Relaxed surfaces of PdP2 (C2/c)

Miller indices refer to the conventional cell with roughly a = 6.8 Å, b = 5.9 Å, c = 5.9 Å, beta = 121.8°. A slab's termination, or an adsorbate's site, needn't be the most stable one. Unless it was free, the lattice is the bulk crystal's, which may come from another functional.

A (100) slab (12 P and 6 Pd atoms), relaxed in RPBE:
18
Lattice="5.9165 0 0 0 5.9446 0 0 0 21.0657" pbc="T T F"
P 0.689 1.14 7.45
P 5.228 4.112 7.45
Pd 4.438 0.334 7.607
Pd 1.479 3.306 7.607
P 3.719 2.55 7.926
P 2.198 5.522 7.926
P 3.694 2.801 10.144
P 2.223 5.773 10.144
Pd 1.479 2.052 10.533
Pd 4.437 5.025 10.533
P 5.181 1.304 10.922
P 0.736 4.276 10.922
P 5.156 1.555 13.14
P 0.761 4.528 13.14
Pd 1.48 0.799 13.458
Pd 4.437 3.771 13.458
P 2.27 2.965 13.616
P 3.647 5.937 13.616

A (100) slab with H added as an adsorbate (1 H, 12 P and 6 Pd atoms), relaxed in RPBE with the first 10 atoms held:
19
Lattice="5.9165 0 0 0 5.9446 0 0 0 21.0657" pbc="T T F"
P 0.689 1.14 6.2
P 5.228 4.112 6.2
Pd 4.438 0.334 6.357
Pd 1.479 3.306 6.357
P 3.719 2.55 6.676
P 2.198 5.522 6.676
P 3.694 2.801 8.894
P 2.223 5.773 8.894
Pd 1.479 2.052 9.283
Pd 4.437 5.025 9.283
P 5.181 1.319 9.71
P 0.745 4.273 9.7
P 5.15 1.654 11.931
P 0.746 4.642 11.896
Pd 1.485 0.908 12.236
Pd 4.432 3.892 12.253
P 3.661 0.128 12.53
P 2.226 3.124 12.642
H 1.979 3.368 14.032

A (100) slab (12 P and 6 Pd atoms), relaxed in RPBE with the first 10 atoms held:
18
Lattice="5.9165 0 0 0 5.9446 0 0 0 21.0657" pbc="T T F"
P 0.689 1.14 6.2
P 5.228 4.112 6.2
Pd 4.438 0.334 6.357
Pd 1.479 3.306 6.357
P 3.719 2.55 6.676
P 2.198 5.522 6.676
P 3.694 2.801 8.894
P 2.223 5.773 8.894
Pd 1.479 2.052 9.283
Pd 4.437 5.025 9.283
P 5.203 1.309 9.649
P 0.754 4.254 9.694
P 5.231 1.458 11.875
P 0.842 4.403 11.922
P 3.708 5.769 11.858
Pd 1.558 0.706 12.089
Pd 4.491 3.642 12.225
P 2.32 2.878 12.573
